Relaxed structures: I-42d SiO2(110) on P41212 TeO2(110)

2 cells of SiO2(110) on 1 of TeO2(110), with [1-10] along [1-10]; the film is strained by +4.1% and −2.2% in the plane and −2.3% along its normal. The learned potential PET-MAD placed the film on the substrate, for up to three pairs of terminations. DFT then relaxed up to 6 Å on each side of the interface, with the rest of the substrate held and the rest of the film rigid, and the same atoms of each slab alone.

The interface (92 O, 22 Si and 24 Te atoms), relaxed in r2SCAN+rVV10:
138
Lattice="6.7541 0 0 0 7.6001 0 0 0 53.76" pbc="T T F"
O 5.139 2.938 7
Te 3.637 2.231 7.696
Te 6.246 7.58 7.805
O 4.346 0.399 8.002
O 0.322 1.213 8.922
O 6.204 6.059 8.872
O 3.799 2.478 9.605
O 2.92 5.314 9.709
O 1.272 3.252 10.478
O 5.357 4.215 10.73
Te 3.271 3.938 10.856
Te 0.089 1.886 10.996
Te 6.542 5.653 10.953
Te 3.306 7.555 11.126
O 1.258 0.441 11.426
O 5.351 7.076 11.354
O 3.745 1.356 12.345
O 2.918 6.146 12.343
O 0.411 2.395 13.01
O 6.377 5.246 13.053
O 4.713 3.311 13.967
O 2.041 4.289 13.967
Te 0 3.8 14.22
Te 3.531 1.9 14.374
Te 3.223 5.7 14.374
Te 0 0 14.528
O 4.713 0.489 14.781
O 2.041 7.111 14.781
O 0.407 1.411 15.71
O 6.347 6.189 15.71
O 3.784 2.389 16.416
O 2.97 5.211 16.416
O 1.336 3.311 17.344
O 5.418 4.289 17.344
Te 3.377 3.8 17.597
Te 0.154 1.9 17.751
Te 6.6 5.7 17.751
Te 3.377 0 17.906
O 1.336 0.489 18.159
O 5.418 7.111 18.159
O 3.784 1.411 19.087
O 2.97 6.189 19.087
O 0.407 2.389 19.793
O 6.347 5.211 19.793
O 4.713 3.311 20.721
O 2.041 4.289 20.721
Te 0 3.8 20.974
Te 3.531 1.9 21.128
Te 3.223 5.7 21.128
Te 0 0 21.283
O 4.713 0.489 21.536
O 2.041 7.111 21.536
O 0.363 1.466 22.414
O 6.353 6.212 22.509
O 3.868 2.386 23.177
O 3.032 5.196 23.177
O 1.4 3.29 24.018
O 5.472 4.288 24.188
Te 3.427 3.785 24.378
Te 0.232 1.879 24.486
Te 6.67 5.722 24.525
Te 3.479 0.133 24.58
O 1.412 0.433 24.675
O 5.514 7.102 25.021
O 3.777 1.402 25.86
O 3.038 6.303 25.85
O 0.714 2.379 26.494
O 6.554 5.133 26.653
Te 0.391 3.728 27.7
Te 3.471 6.782 27.705
O 3.404 4.822 27.833
O 1.679 7.558 27.76
O 5.398 3.087 28.22
Si 4.209 3.937 28.943
Si 1.386 7.381 29.379
O 3.181 2.883 29.581
O 6.719 6.642 29.612
O 2.735 6.553 29.694
O 4.856 4.88 30.082
O 1.341 1.184 30.217
Si 2.61 2.013 30.811
Si 6.009 5.76 30.77
O 0.363 4.747 31.346
O 3.757 1.034 31.363
O 5.462 6.713 31.942
O 2.145 2.969 32.02
Si 4.253 0.023 32.513
Si 0.888 3.826 32.553
O 6.464 2.828 33.017
O 3.073 6.638 33.014
O 4.772 0.927 33.753
O 1.359 4.762 33.78
Si 5.981 1.887 34.236
Si 2.604 5.687 34.236
O 0.449 0.938 34.703
O 3.826 4.739 34.703
O 5.513 2.835 35.458
O 2.136 6.635 35.458
Si 4.292 3.787 35.923
Si 0.915 7.587 35.923
O 3.07 2.838 36.39
O 6.447 6.638 36.39
O 1.383 0.936 37.144
O 4.76 4.736 37.144
Si 2.604 1.887 37.611
Si 5.981 5.687 37.611
O 3.826 0.938 38.078
O 0.449 4.739 38.078
O 2.136 2.835 38.833
O 5.513 6.635 38.833
Si 0.915 3.787 39.298
Si 4.292 7.587 39.298
O 6.447 2.838 39.765
O 3.07 6.638 39.765
O 4.76 0.936 40.519
O 1.383 4.736 40.519
Si 5.981 1.887 40.986
Si 2.604 5.687 40.986
O 0.449 0.938 41.453
O 3.826 4.739 41.453
O 5.506 2.827 42.214
O 2.129 6.627 42.214
Si 0.938 0.015 42.685
Si 4.315 3.815 42.685
O 3.08 2.928 43.225
O 6.457 6.728 43.225
O 1.453 0.969 43.874
O 4.83 4.769 43.874
Si 2.577 1.982 44.429
Si 5.954 5.782 44.429
O 3.831 1.123 45
O 0.454 4.923 45
O 1.913 2.878 45.597
O 5.29 6.678 45.597
Si 0.507 3.582 45.9
Si 3.884 7.383 45.9
O 6.127 3.058 46.749
O 2.75 6.859 46.749

The strained slab of I-42d SiO2(110) alone (44 O and 22 Si atoms), relaxed in r2SCAN+rVV10:
66
Lattice="6.7541 0 0 0 7.6001 0 0 0 33.6" pbc="T T F"
O 4.328 4.741 7.377
Si 3.694 4.579 8.743
O 2.429 5.756 9.038
O 3.083 3.095 9.209
O 6.637 6.618 9.316
Si 1.434 6.909 9.256
O 1.766 0.825 9.527
O 4.59 4.955 10.099
Si 2.722 1.977 10.27
Si 5.909 5.72 10.498
O 3.88 1.029 10.904
O 0.35 4.726 10.939
O 1.977 2.692 11.522
O 5.577 6.767 11.695
Si 4.29 0.051 12.131
Si 0.888 3.739 12.087
O 6.406 2.837 12.589
O 3.074 6.662 12.577
O 1.44 4.685 13.284
O 4.718 0.965 13.39
Si 5.977 1.889 13.805
Si 2.6 5.689 13.805
O 0.446 0.94 14.271
O 3.822 4.74 14.271
O 5.509 2.837 15.027
O 2.132 6.637 15.027
Si 4.288 3.789 15.492
Si 0.911 7.589 15.492
O 3.066 2.84 15.959
O 6.443 6.639 15.959
O 1.379 0.938 16.713
O 4.756 4.738 16.713
Si 2.6 1.889 17.18
Si 5.977 5.689 17.18
O 3.822 0.94 17.646
O 0.446 4.74 17.646
O 2.132 2.837 18.402
O 5.509 6.637 18.402
Si 0.911 3.789 18.867
Si 4.288 7.589 18.867
O 6.443 2.84 19.334
O 3.066 6.639 19.334
O 4.756 0.938 20.088
O 1.379 4.738 20.088
Si 5.977 1.889 20.555
Si 2.6 5.689 20.555
O 0.446 0.94 21.021
O 3.822 4.74 21.021
O 5.502 2.828 21.784
O 2.125 6.628 21.784
Si 0.934 0.016 22.254
Si 4.311 3.817 22.254
O 3.076 2.929 22.794
O 6.453 6.729 22.794
O 1.449 0.97 23.443
O 4.826 4.77 23.443
Si 2.574 1.983 23.998
Si 5.951 5.783 23.998
O 3.827 1.124 24.569
O 0.45 4.925 24.569
O 1.91 2.88 25.166
O 5.287 6.68 25.166
Si 0.503 3.584 25.469
Si 3.881 7.384 25.469
O 6.123 3.06 26.318
O 2.746 6.86 26.318

The interface (92 O, 22 Si and 24 Te atoms), relaxed in r2SCAN+rVV10:
138
Lattice="6.7541 0 0 0 7.6001 0 0 0 53.76" pbc="T T F"
O 4.801 0.999 6.606
Te 0.072 0.448 7.069
Te 3.284 1.982 7.073
O 2.216 0.449 7.338
O 0.128 1.951 8.181
O 6.411 6.646 8.207
O 3.731 2.397 8.884
O 2.911 5.323 8.947
O 5.436 4.394 9.692
O 1.33 3.455 10.034
Te 3.364 4.003 10.11
Te 6.614 5.776 10.203
Te 0.114 2.041 10.309
Te 3.362 7.571 10.399
O 1.271 0.549 10.477
O 5.359 7.1 10.76
O 3.705 1.386 11.623
O 2.868 6.176 11.608
O 6.356 5.154 12.242
O 0.426 2.323 12.383
O 4.713 3.311 13.249
O 2.041 4.289 13.249
Te 0 3.8 13.502
Te 3.531 1.9 13.656
Te 3.223 5.7 13.656
Te 0 0 13.811
O 4.713 0.489 14.064
O 2.041 7.111 14.064
O 0.407 1.411 14.992
O 6.347 6.189 14.992
O 3.784 2.389 15.698
O 2.97 5.211 15.698
O 1.336 3.311 16.626
O 5.418 4.289 16.626
Te 3.377 3.8 16.879
Te 0.154 1.9 17.033
Te 6.6 5.7 17.033
Te 3.377 0 17.188
O 1.336 0.489 17.441
O 5.418 7.111 17.441
O 3.784 1.411 18.369
O 2.97 6.189 18.369
O 0.407 2.389 19.075
O 6.347 5.211 19.075
O 4.713 3.311 20.003
O 2.041 4.289 20.003
Te 0 3.8 20.256
Te 3.531 1.9 20.41
Te 3.223 5.7 20.41
Te 0 0 20.565
O 4.713 0.489 20.818
O 2.041 7.111 20.818
O 0.436 1.479 21.686
O 6.303 6.283 21.845
O 3.765 2.336 22.437
O 3.032 5.13 22.457
O 5.535 4.089 23.407
Te 3.565 3.754 23.665
Te 0.066 1.676 23.787
O 1.309 3.104 23.765
Te 0.001 5.544 23.842
Te 3.358 0.149 23.998
O 1.345 0.261 23.974
O 5.471 6.686 24.583
O 3.713 1.608 25.038
O 2.96 6.551 25.479
O 0.089 1.972 25.814
O 0.234 4.855 25.815
Te 1.25 3.359 26.34
O 4.176 4.293 26.479
Te 4.288 6.047 26.812
O 0.481 3.331 28.078
O 2.797 6.07 28.098
Si 0.428 3.691 29.643
Si 2.475 6.126 29.677
O 1.973 0.036 30.042
O 5.674 4.177 29.968
O 1.445 4.907 30.009
O 0.673 2.318 30.473
O 3.777 5.879 30.595
Si 1.643 1.198 31.128
Si 5.001 5.019 31.168
O 2.892 2.075 31.683
O 6.12 6.045 31.7
O 1.014 0.412 32.397
O 4.518 4.028 32.352
Si 3.29 3.109 32.871
Si 6.629 6.984 32.893
O 5.39 0.293 33.37
O 2.084 4.093 33.351
O 3.756 2.221 34.139
O 0.402 6.027 34.089
Si 4.975 1.255 34.58
Si 1.598 5.055 34.58
O 6.197 2.204 35.047
O 2.82 6.004 35.047
O 4.507 0.307 35.802
O 1.13 4.107 35.802
Si 6.663 3.155 36.267
Si 3.286 6.955 36.267
O 2.064 0.304 36.734
O 5.441 4.104 36.734
O 0.377 2.206 37.488
O 3.754 6.006 37.488
Si 1.598 1.255 37.955
Si 4.975 5.055 37.955
O 2.82 2.204 38.422
O 6.197 6.004 38.422
O 1.13 0.307 39.177
O 4.507 4.107 39.177
Si 3.286 3.155 39.642
Si 6.663 6.955 39.642
O 5.441 0.304 40.109
O 2.064 4.104 40.109
O 3.754 2.206 40.863
O 0.377 6.006 40.863
Si 4.975 1.255 41.33
Si 1.598 5.055 41.33
O 6.197 2.204 41.797
O 2.82 6.004 41.797
O 4.5 0.316 42.559
O 1.123 4.115 42.559
Si 6.686 3.127 43.029
Si 3.309 6.928 43.029
O 2.074 0.214 43.569
O 5.451 4.014 43.569
O 0.447 2.174 44.218
O 3.824 5.974 44.218
Si 1.571 1.161 44.773
Si 4.949 4.961 44.773
O 2.825 2.019 45.344
O 6.202 5.819 45.344
O 0.908 0.264 45.941
O 4.285 4.064 45.941
Si 2.878 3.36 46.244
Si 6.255 7.16 46.244
O 5.121 0.084 47.093
O 1.744 3.884 47.093
